Relaxed structures: P-4m2 CdZnTe2(100) [zincblende (110)] on P-6c2 BaTiSi3O9(0001)

5 cells of CdZnTe2(100) on 4 of BaTiSi3O9(0001), with [001] along [11-20]; the film is strained by +3.9% and +3.7% in the plane and −2.6% along its normal. The learned potential PET-MAD placed the film on the substrate, for up to three pairs of terminations. DFT then relaxed up to 6 Å on each side of the interface, with the rest of the substrate held and the rest of the film rigid, and the same atoms of each slab alone.

The interface (16 Ba, 25 Cd, 144 O, 48 Si, 50 Te, 16 Ti and 25 Zn atoms), relaxed in r2SCAN+rVV10:
324
Lattice="6.6303 0 0 0 22.9682 0 0 0 53.76" pbc="T T F"
O 3.287 9.592 6.763
O 3.287 21.076 6.763
O 6.511 2.586 6.86
O 6.511 14.07 6.86
O 5.566 5.208 7.047
O 5.566 16.692 7.047
Ba 0.018 0.508 8.026
Ti 6.35 3.944 7.966
Ba 0.018 11.992 8.026
Ti 6.35 15.428 7.966
Ba 3.499 5.801 8.052
Ba 3.499 17.285 8.052
Ti 3.304 9.646 8.406
Ti 3.304 21.13 8.406
O 0.952 5.213 9.019
O 0.952 16.697 9.019
O 4.8 3.751 9.117
O 1.562 9.628 9.113
O 4.174 11.181 9.079
O 4.8 15.235 9.117
O 1.562 21.112 9.113
O 4.174 22.665 9.079
O 4.162 8.155 9.159
O 4.162 19.639 9.159
O 0.729 2.524 9.32
O 0.729 14.008 9.32
Si 0.567 5.941 10.395
O 5.629 6.492 10.428
Si 0.567 17.425 10.395
O 5.629 17.976 10.428
Si 3.819 0.321 10.547
O 1.503 7.313 10.471
Si 1.152 8.904 10.513
Si 3.819 11.805 10.547
O 1.503 18.797 10.471
Si 1.152 20.388 10.513
O 2.272 0.823 10.553
Si 1.607 2.352 10.621
Si 4.476 3.18 10.577
Si 4.982 7.986 10.556
O 6.168 9.096 10.626
O 2.272 12.307 10.553
Si 1.607 13.836 10.621
Si 4.476 14.664 10.577
Si 4.982 19.47 10.556
O 6.168 20.58 10.626
O 4.835 1.585 10.693
O 4.835 13.069 10.693
O 2.867 3.378 10.763
O 2.867 14.862 10.763
O 5.099 3.976 11.814
O 0.883 5.139 11.762
O 1.754 9.635 11.806
O 4.175 10.841 11.777
O 5.099 15.46 11.814
O 0.883 16.623 11.762
O 1.754 21.119 11.806
O 4.175 22.325 11.777
O 4.054 8.08 11.855
O 4.054 19.564 11.855
O 0.744 2.346 11.977
O 0.744 13.83 11.977
Ba 0 0 12.954
Ti 0 3.828 12.954
Ba 3.315 5.742 12.954
Ti 3.315 9.57 12.954
Ba 0 11.484 12.954
Ti 0 15.312 12.954
Ba 3.315 17.226 12.954
Ti 3.315 21.054 12.954
O 5.883 2.409 14.058
O 1.603 3.89 14.058
O 5.775 5.185 14.058
O 2.568 8.151 14.058
O 4.918 9.633 14.058
O 2.46 10.927 14.058
O 5.883 13.893 14.058
O 1.603 15.375 14.058
O 5.775 16.669 14.058
O 2.568 19.635 14.058
O 4.918 21.117 14.058
O 2.46 22.411 14.058
Si 2.817 0.252 15.4
O 4.362 0.796 15.4
O 1.823 1.566 15.4
Si 5.003 2.313 15.4
Si 2.125 3.176 15.4
O 3.76 3.38 15.4
Si 6.132 5.994 15.4
O 1.047 6.538 15.4
O 5.138 7.308 15.4
Si 1.688 8.056 15.4
Si 5.44 8.918 15.4
O 0.445 9.122 15.4
Si 2.817 11.736 15.4
O 4.362 12.28 15.4
O 1.823 13.05 15.4
Si 5.003 13.798 15.4
Si 2.125 14.66 15.4
O 3.76 14.864 15.4
Si 6.132 17.478 15.4
O 1.047 18.022 15.4
O 5.138 18.792 15.4
Si 1.688 19.54 15.4
Si 5.44 20.402 15.4
O 0.445 20.606 15.4
O 5.883 2.409 16.742
O 1.603 3.89 16.742
O 5.775 5.185 16.742
O 2.568 8.151 16.742
O 4.918 9.633 16.742
O 2.46 10.927 16.742
O 5.883 13.893 16.742
O 1.603 15.375 16.742
O 5.775 16.669 16.742
O 2.568 19.635 16.742
O 4.918 21.117 16.742
O 2.46 22.411 16.742
Ba 0 0 17.846
Ti 0 3.828 17.846
Ba 3.315 5.742 17.846
Ti 3.315 9.57 17.846
Ba 0 11.484 17.846
Ti 0 15.312 17.846
Ba 3.315 17.226 17.846
Ti 3.315 21.054 17.846
O 0.747 2.409 18.95
O 5.028 3.89 18.95
O 0.855 5.185 18.95
O 4.062 8.151 18.95
O 1.713 9.633 18.95
O 4.171 10.927 18.95
O 0.747 13.893 18.95
O 5.028 15.375 18.95
O 0.855 16.669 18.95
O 4.062 19.635 18.95
O 1.713 21.117 18.95
O 4.171 22.411 18.95
Si 3.813 0.252 20.292
O 2.268 0.796 20.292
O 4.807 1.566 20.292
Si 1.627 2.313 20.292
Si 4.505 3.176 20.292
O 2.871 3.38 20.292
Si 0.498 5.994 20.292
O 5.583 6.538 20.292
O 1.492 7.308 20.292
Si 4.942 8.056 20.292
Si 1.19 8.918 20.292
O 6.186 9.122 20.292
Si 3.813 11.736 20.292
O 2.268 12.28 20.292
O 4.807 13.05 20.292
Si 1.627 13.798 20.292
Si 4.505 14.66 20.292
O 2.871 14.864 20.292
Si 0.498 17.478 20.292
O 5.583 18.022 20.292
O 1.492 18.792 20.292
Si 4.942 19.54 20.292
Si 1.19 20.402 20.292
O 6.186 20.606 20.292
O 0.747 2.429 21.633
O 0.866 5.229 21.65
O 1.722 9.634 21.598
O 4.22 10.889 21.566
O 0.679 13.851 21.581
O 4.054 19.637 21.639
O 4.171 22.407 21.622
O 5.083 3.868 21.663
O 4.101 8.165 21.654
O 5.024 15.304 21.685
O 0.786 16.642 21.675
O 1.7 21.084 21.659
Ba 6.586 11.449 22.52
Ti 3.313 9.618 22.637
Ti 3.297 21.106 22.748
Ba 0.004 0.037 22.765
Ti 0.163 3.88 22.766
Ti 0.033 15.201 22.754
Ba 3.58 5.81 22.947
Ba 3.319 17.223 22.899
O 2.352 11.11 23.504
O 1.878 3.872 23.602
O 1.695 15.007 23.711
O 4.923 21.223 23.774
O 2.456 22.518 23.793
O 2.661 8.234 23.851
O 6.127 2.499 24.012
O 4.603 9.941 23.962
O 5.895 13.58 23.995
O 2.793 19.725 24.049
O 6.23 5.316 24.126
O 5.776 16.301 24.08
O 0.314 9.349 24.219
O 1.114 17.965 24.749
O 5.178 7.533 24.804
O 5.218 18.701 24.772
Si 1.605 8.691 24.934
O 0.459 20.551 24.875
O 4.395 0.835 25.049
Si 5.503 9.129 24.992
Si 2.628 11.454 25.029
Si 5.481 20.318 24.955
Si 2.271 3.35 25.084
O 3.926 3.475 25.1
Si 6.236 17.449 25.08
Si 2.812 0.346 25.16
O 1.95 1.753 25.204
Si 5.053 2.32 25.175
Si 4.905 13.378 25.228
Si 2.108 14.4 25.165
Si 1.685 19.497 25.193
Si 6.297 6.423 25.289
O 4.143 11.939 25.344
O 3.755 14.515 25.264
O 1.742 12.781 25.394
O 1.045 7.313 25.638
O 2.135 10.044 25.866
O 1.684 4.317 26.18
O 1.465 15.317 26.264
O 4.933 20.793 26.408
O 5.683 9.545 26.523
O 2.426 22.509 26.478
Zn 0.443 10.473 27.393
Te 6.018 2.199 27.543
Te 5.213 5.81 27.477
Zn 1.562 19.351 27.529
Zn 1.02 0.108 27.581
Te 5.938 12.917 27.583
Te 6.057 17.247 27.631
Zn 0.829 4.489 27.826
Zn 0.787 15.051 27.972
Te 6.017 21.044 28.043
Cd 4.063 7.636 29.314
Te 2.188 9.924 29.4
Cd 3.953 12.187 29.515
Cd 4.073 2.974 29.568
Cd 4.075 16.858 29.648
Te 2.32 0.735 29.816
Te 2.343 5.231 29.796
Te 2.446 14.581 29.877
Te 2.48 19.148 29.919
Cd 3.988 21.52 29.95
Te 5.825 7.661 31.668
Zn 0.761 9.899 31.749
Te 5.863 12.182 31.72
Te 5.874 3.049 31.792
Zn 0.698 5.351 31.835
Te 5.926 16.794 31.806
Zn 0.723 0.818 31.89
Zn 0.704 14.474 31.873
Zn 0.704 19.074 31.883
Te 6.01 21.428 31.912
Te 2.332 0.739 33.97
Cd 4.059 3.035 33.972
Te 2.332 5.332 33.97
Cd 4.059 7.628 33.972
Te 2.332 9.926 33.97
Cd 4.059 12.222 33.972
Te 2.332 14.52 33.97
Cd 4.059 16.816 33.972
Te 2.332 19.113 33.97
Cd 4.059 21.409 33.972
Zn 0.759 0.74 36.13
Te 5.92 3.035 36.128
Zn 0.759 5.333 36.13
Te 5.92 7.629 36.128
Zn 0.759 9.927 36.13
Te 5.92 12.223 36.128
Zn 0.759 14.52 36.13
Te 5.92 16.817 36.128
Zn 0.759 19.114 36.13
Te 5.92 21.41 36.128
Te 2.332 0.739 38.287
Cd 4.059 3.035 38.288
Te 2.332 5.332 38.287
Cd 4.059 7.628 38.288
Te 2.332 9.926 38.287
Cd 4.059 12.222 38.288
Te 2.332 14.52 38.287
Cd 4.059 16.816 38.288
Te 2.332 19.113 38.287
Cd 4.059 21.409 38.288
Zn 0.759 0.74 40.447
Te 5.92 3.035 40.445
Zn 0.759 5.333 40.447
Te 5.92 7.629 40.445
Zn 0.759 9.927 40.447
Te 5.92 12.223 40.445
Zn 0.759 14.52 40.447
Te 5.92 16.817 40.445
Zn 0.759 19.114 40.447
Te 5.92 21.41 40.445
Te 2.332 0.739 42.603
Cd 4.059 3.035 42.605
Te 2.332 5.332 42.603
Cd 4.059 7.628 42.605
Te 2.332 9.926 42.603
Cd 4.059 12.222 42.605
Te 2.332 14.52 42.603
Cd 4.059 16.816 42.605
Te 2.332 19.113 42.603
Cd 4.059 21.409 42.605
Zn 0.767 0.747 44.8
Te 5.92 3.044 44.782
Zn 0.767 5.34 44.8
Te 5.92 7.638 44.782
Zn 0.767 9.934 44.8
Te 5.92 12.232 44.782
Zn 0.767 14.528 44.8
Te 5.92 16.825 44.782
Zn 0.767 19.121 44.8
Te 5.92 21.419 44.782
Cd 3.59 3.045 46.317
Cd 3.59 7.638 46.317
Cd 3.59 12.232 46.317
Cd 3.59 16.826 46.317
Cd 3.59 21.419 46.317
Te 2.183 0.747 47.004
Te 2.183 5.34 47.004
Te 2.183 9.934 47.004
Te 2.183 14.528 47.004
Te 2.183 19.121 47.004

The strained slab of P-4m2 CdZnTe2(100) [zincblende (110)] alone (25 Cd, 50 Te and 25 Zn atoms), relaxed in r2SCAN+rVV10:
100
Lattice="6.6303 0 0 0 22.9682 0 0 0 33.6" pbc="T T F"
Te 5.822 3.05 6.971
Te 5.824 7.645 6.974
Te 5.822 12.24 6.971
Te 5.823 16.831 6.969
Te 5.824 21.425 6.971
Zn 0.29 0.753 7.719
Zn 0.289 5.347 7.719
Zn 0.289 9.942 7.719
Zn 0.291 14.534 7.717
Zn 0.291 19.127 7.718
Cd 4.065 3.045 9.188
Cd 4.066 7.639 9.19
Cd 4.066 12.233 9.188
Cd 4.066 16.826 9.188
Cd 4.066 21.42 9.188
Te 2.35 0.747 9.338
Te 2.351 5.342 9.339
Te 2.35 9.935 9.339
Te 2.35 14.53 9.338
Te 2.35 19.123 9.338
Te 5.894 3.035 11.418
Te 5.894 7.628 11.42
Te 5.893 12.222 11.419
Te 5.894 16.816 11.419
Te 5.895 21.41 11.419
Zn 0.735 0.738 11.477
Zn 0.734 5.331 11.477
Zn 0.734 9.924 11.478
Zn 0.734 14.518 11.477
Zn 0.734 19.112 11.477
Te 2.335 0.729 13.597
Cd 4.063 3.025 13.599
Te 2.335 5.323 13.597
Cd 4.063 7.619 13.599
Te 2.335 9.916 13.597
Cd 4.063 12.212 13.599
Te 2.335 14.51 13.597
Cd 4.063 16.806 13.599
Te 2.335 19.104 13.597
Cd 4.063 21.399 13.599
Zn 0.762 0.73 15.757
Te 5.923 3.026 15.755
Zn 0.762 5.324 15.757
Te 5.923 7.62 15.755
Zn 0.762 9.917 15.757
Te 5.923 12.213 15.755
Zn 0.762 14.511 15.757
Te 5.923 16.807 15.755
Zn 0.762 19.105 15.757
Te 5.923 21.4 15.755
Te 2.335 0.729 17.914
Cd 4.063 3.025 17.915
Te 2.335 5.323 17.914
Cd 4.063 7.619 17.915
Te 2.335 9.916 17.914
Cd 4.063 12.212 17.915
Te 2.335 14.51 17.914
Cd 4.063 16.806 17.915
Te 2.335 19.104 17.914
Cd 4.063 21.399 17.915
Zn 0.762 0.73 20.074
Te 5.923 3.026 20.071
Zn 0.762 5.324 20.074
Te 5.923 7.62 20.071
Zn 0.762 9.917 20.074
Te 5.923 12.213 20.071
Zn 0.762 14.511 20.074
Te 5.923 16.807 20.071
Zn 0.762 19.105 20.074
Te 5.923 21.4 20.071
Te 2.335 0.729 22.23
Cd 4.063 3.025 22.232
Te 2.335 5.323 22.23
Cd 4.063 7.619 22.232
Te 2.335 9.916 22.23
Cd 4.063 12.212 22.232
Te 2.335 14.51 22.23
Cd 4.063 16.806 22.232
Te 2.335 19.104 22.23
Cd 4.063 21.399 22.232
Zn 0.77 0.737 24.427
Te 5.923 3.035 24.408
Zn 0.77 5.331 24.427
Te 5.923 7.628 24.408
Zn 0.77 9.924 24.427
Te 5.923 12.222 24.408
Zn 0.77 14.518 24.427
Te 5.923 16.816 24.408
Zn 0.77 19.111 24.427
Te 5.923 21.409 24.408
Cd 3.593 3.035 25.943
Cd 3.593 7.629 25.943
Cd 3.593 12.222 25.943
Cd 3.593 16.816 25.943
Cd 3.593 21.41 25.943
Te 2.187 0.737 26.631
Te 2.187 5.331 26.631
Te 2.187 9.924 26.631
Te 2.187 14.518 26.631
Te 2.187 19.111 26.631

The interface (16 Ba, 25 Cd, 144 O, 48 Si, 50 Te, 16 Ti and 25 Zn atoms), relaxed in r2SCAN+rVV10:
324
Lattice="6.6303 0 0 0 22.9682 0 0 0 53.76" pbc="T T F"
O 3.554 8.343 6.931
O 3.554 19.827 6.931
O 0.814 4.383 6.999
O 2.045 10.373 6.967
O 0.814 15.868 6.999
O 2.045 21.858 6.967
O 0.05 8.93 7.187
O 0.05 20.414 7.187
O 5.469 6.7 7.338
O 5.469 18.184 7.338
O 4.035 0.844 7.352
O 1.56 1.617 7.423
O 4.035 12.328 7.352
O 1.56 13.101 7.423
O 3.432 3.437 7.47
Si 5.13 8.36 7.521
Si 1.844 8.667 7.462
O 3.432 14.921 7.47
Si 5.13 19.844 7.521
Si 1.844 20.151 7.462
O 1.502 6.851 7.587
O 1.502 18.335 7.587
Si 2.491 0.216 7.732
Si 1.742 3.242 7.744
Si 0.216 5.853 7.715
Si 2.491 11.7 7.732
Si 1.742 14.726 7.744
Si 0.216 17.337 7.715
Si 4.442 2.274 7.922
Si 4.442 13.758 7.922
O 5.651 2.464 8.863
O 5.651 13.948 8.863
O 4.833 9.119 8.995
O 4.833 20.603 8.995
O 6.265 5.265 9.124
O 2.113 8.742 9.083
O 6.265 16.749 9.124
O 2.113 20.226 9.083
O 1.713 3.599 9.297
O 2.567 11.393 9.304
O 1.713 15.083 9.297
O 2.567 22.877 9.304
Ba 3.454 5.965 9.733
Ba 3.454 17.449 9.733
Ba 0.005 11.218 10.119
Ba 0.005 22.702 10.119
Ti 3.322 9.61 10.184
Ti 3.322 21.094 10.184
Ti 0.069 3.872 10.334
Ti 0.069 15.356 10.334
O 0.674 2.356 11.338
O 5.024 3.901 11.27
O 4.02 8.14 11.306
O 4.236 10.914 11.311
O 0.674 13.84 11.338
O 5.024 15.386 11.27
O 4.02 19.624 11.306
O 4.236 22.398 11.311
O 0.936 5.13 11.367
O 1.758 9.71 11.383
O 0.936 16.614 11.367
O 1.758 21.194 11.383
Si 3.813 0.252 12.643
O 2.268 0.796 12.643
O 4.807 1.566 12.643
Si 1.627 2.313 12.643
Si 4.505 3.176 12.643
O 2.871 3.38 12.643
Si 0.498 5.994 12.643
O 5.583 6.538 12.643
O 1.492 7.308 12.643
Si 4.942 8.056 12.643
Si 1.19 8.918 12.643
O 6.186 9.122 12.643
Si 3.813 11.736 12.643
O 2.268 12.28 12.643
O 4.807 13.05 12.643
Si 1.627 13.798 12.643
Si 4.505 14.66 12.643
O 2.871 14.864 12.643
Si 0.498 17.478 12.643
O 5.583 18.022 12.643
O 1.492 18.792 12.643
Si 4.942 19.54 12.643
Si 1.19 20.402 12.643
O 6.186 20.606 12.643
O 0.747 2.409 13.986
O 5.028 3.89 13.986
O 0.855 5.185 13.986
O 4.062 8.151 13.986
O 1.713 9.633 13.986
O 4.171 10.927 13.986
O 0.747 13.893 13.986
O 5.028 15.375 13.986
O 0.855 16.669 13.986
O 4.062 19.635 13.986
O 1.713 21.117 13.986
O 4.171 22.411 13.986
Ba 0 0 15.089
Ti 0 3.828 15.089
Ba 3.315 5.742 15.089
Ti 3.315 9.57 15.089
Ba 0 11.484 15.089
Ti 0 15.312 15.089
Ba 3.315 17.226 15.089
Ti 3.315 21.054 15.089
O 5.883 2.409 16.194
O 1.603 3.89 16.194
O 5.775 5.185 16.194
O 2.568 8.151 16.194
O 4.918 9.633 16.194
O 2.46 10.927 16.194
O 5.883 13.893 16.194
O 1.603 15.375 16.194
O 5.775 16.669 16.194
O 2.568 19.635 16.194
O 4.918 21.117 16.194
O 2.46 22.411 16.194
Si 2.817 0.252 17.536
O 4.362 0.796 17.536
O 1.823 1.566 17.536
Si 5.003 2.313 17.536
Si 2.125 3.176 17.536
O 3.76 3.38 17.536
Si 6.132 5.994 17.536
O 1.047 6.538 17.536
O 5.138 7.308 17.536
Si 1.688 8.056 17.536
Si 5.44 8.918 17.536
O 0.445 9.122 17.536
Si 2.817 11.736 17.536
O 4.362 12.28 17.536
O 1.823 13.05 17.536
Si 5.003 13.798 17.536
Si 2.125 14.66 17.536
O 3.76 14.864 17.536
Si 6.132 17.478 17.536
O 1.047 18.022 17.536
O 5.138 18.792 17.536
Si 1.688 19.54 17.536
Si 5.44 20.402 17.536
O 0.445 20.606 17.536
O 5.883 2.409 18.878
O 1.603 3.89 18.878
O 5.775 5.185 18.878
O 2.568 8.151 18.878
O 4.918 9.633 18.878
O 2.46 10.927 18.878
O 5.883 13.893 18.878
O 1.603 15.375 18.878
O 5.775 16.669 18.878
O 2.568 19.635 18.878
O 4.918 21.117 18.878
O 2.46 22.411 18.878
Ba 0 0 19.982
Ti 0 3.828 19.982
Ba 3.315 5.742 19.982
Ti 3.315 9.57 19.982
Ba 0 11.484 19.982
Ti 0 15.312 19.982
Ba 3.315 17.226 19.982
Ti 3.315 21.054 19.982
O 0.762 13.817 20.915
O 4.182 19.548 20.882
O 0.726 2.357 21.022
O 5.038 3.879 21.056
O 4.149 8.178 21.148
O 4.154 10.94 21.079
O 5.085 15.444 21.113
O 0.822 5.158 21.178
O 1.793 9.587 21.181
O 0.855 16.596 21.159
O 1.828 21.147 21.198
O 4.203 22.316 21.191
O 2.847 14.898 22.171
O 2.869 3.357 22.257
O 4.777 13.079 22.306
Si 1.589 13.875 22.287
O 1.534 18.762 22.308
Si 4.986 19.549 22.259
O 6.219 20.62 22.283
O 2.236 0.781 22.39
O 4.798 1.525 22.377
Si 1.614 2.332 22.359
Si 4.483 3.136 22.355
Si 3.759 11.794 22.37
O 2.221 12.339 22.431
Si 4.453 14.677 22.363
Si 1.204 20.346 22.44
Si 3.773 0.238 22.455
Si 5.018 8.083 22.507
O 6.274 9.138 22.528
Si 0.544 17.457 22.48
O 5.627 18.052 22.496
Si 0.538 5.956 22.574
O 5.62 6.545 22.57
O 1.54 7.283 22.562
Si 1.293 8.923 22.587
O 0.643 14.114 23.525
O 3.967 19.81 23.461
O 0.78 2.451 23.697
O 4.923 3.807 23.738
O 4.18 11.096 23.767
O 4.798 15.292 23.801
O 0.889 5.115 23.892
O 4.147 8.228 23.876
O 1.838 9.665 23.904
O 0.925 16.78 23.88
O 1.535 20.891 23.927
O 4.072 22.542 23.915
Ba 6.591 0.169 24.458
Ba 0.024 11.826 24.566
Ba 3.435 5.751 24.768
Ti 6.405 15.473 24.829
Ba 3.531 17.495 24.806
Ti 3.266 21.003 24.762
Ti 6.369 3.714 24.959
Ti 3.68 9.765 24.956
O 6.025 2.18 25.891
O 5.157 9.869 25.919
O 5.565 16.646 25.93
O 5.699 5.011 25.988
O 3.853 20.096 26.032
O 0.106 14.283 26.095
Te 2.235 11.381 26.949
Te 1.648 7.707 27.073
Te 2.092 3.494 27.239
Te 1.639 22.146 27.248
Zn 6.621 9.762 27.311
Zn 0.275 5.471 27.447
Zn 6.333 15.647 27.5
Zn 0.244 1.688 27.566
Te 1.619 17.508 27.578
Zn 0.571 19.831 27.911
Cd 3.397 8.022 29.303
Cd 3.461 12.4 29.284
Cd 3.525 21.999 29.428
Te 5.296 5.834 29.523
Te 5.274 10.2 29.524
Te 5.172 19.676 29.539
Te 5.255 1.285 29.56
Cd 3.605 3.609 29.607
Te 5.04 14.892 29.569
Cd 3.531 17.302 29.609
Te 1.688 12.642 31.527
Te 1.657 3.509 31.646
Te 1.715 8.065 31.609
Zn 0.231 10.328 31.644
Zn 0.183 14.93 31.609
Te 1.687 21.882 31.605
Zn 0.235 1.202 31.675
Zn 0.215 5.827 31.663
Te 1.601 17.275 31.696
Zn 0.184 19.601 31.651
Te 5.248 1.187 33.787
Cd 3.52 3.483 33.788
Te 5.248 5.781 33.787
Cd 3.52 8.076 33.788
Te 5.248 10.374 33.787
Cd 3.52 12.67 33.788
Te 5.248 14.968 33.787
Cd 3.52 17.264 33.788
Te 5.248 19.561 33.787
Cd 3.52 21.857 33.788
Zn 0.19 1.188 35.947
Te 1.66 3.484 35.945
Zn 0.19 5.781 35.947
Te 1.66 8.077 35.945
Zn 0.19 10.375 35.947
Te 1.66 12.671 35.945
Zn 0.19 14.969 35.947
Te 1.66 17.265 35.945
Zn 0.19 19.562 35.947
Te 1.66 21.858 35.945
Te 5.248 1.187 38.103
Cd 3.52 3.483 38.105
Te 5.248 5.781 38.103
Cd 3.52 8.076 38.105
Te 5.248 10.374 38.103
Cd 3.52 12.67 38.105
Te 5.248 14.968 38.103
Cd 3.52 17.264 38.105
Te 5.248 19.561 38.103
Cd 3.52 21.857 38.105
Zn 0.19 1.188 40.264
Te 1.66 3.484 40.261
Zn 0.19 5.781 40.264
Te 1.66 8.077 40.261
Zn 0.19 10.375 40.264
Te 1.66 12.671 40.261
Zn 0.19 14.969 40.264
Te 1.66 17.265 40.261
Zn 0.19 19.562 40.264
Te 1.66 21.858 40.261
Te 5.248 1.187 42.42
Cd 3.52 3.483 42.422
Te 5.248 5.781 42.42
Cd 3.52 8.076 42.422
Te 5.248 10.374 42.42
Cd 3.52 12.67 42.422
Te 5.248 14.968 42.42
Cd 3.52 17.264 42.422
Te 5.248 19.561 42.42
Cd 3.52 21.857 42.422
Zn 0.182 1.195 44.617
Te 1.66 3.493 44.598
Zn 0.182 5.788 44.617
Te 1.66 8.086 44.598
Zn 0.182 10.382 44.617
Te 1.66 12.68 44.598
Zn 0.182 14.976 44.617
Te 1.66 17.273 44.598
Zn 0.182 19.569 44.617
Te 1.66 21.867 44.598
Cd 3.99 3.493 46.133
Cd 3.99 8.087 46.133
Cd 3.99 12.68 46.133
Cd 3.99 17.274 46.133
Cd 3.99 21.867 46.133
Te 5.396 1.195 46.821
Te 5.396 5.788 46.821
Te 5.396 10.382 46.821
Te 5.396 14.976 46.821
Te 5.396 19.569 46.821
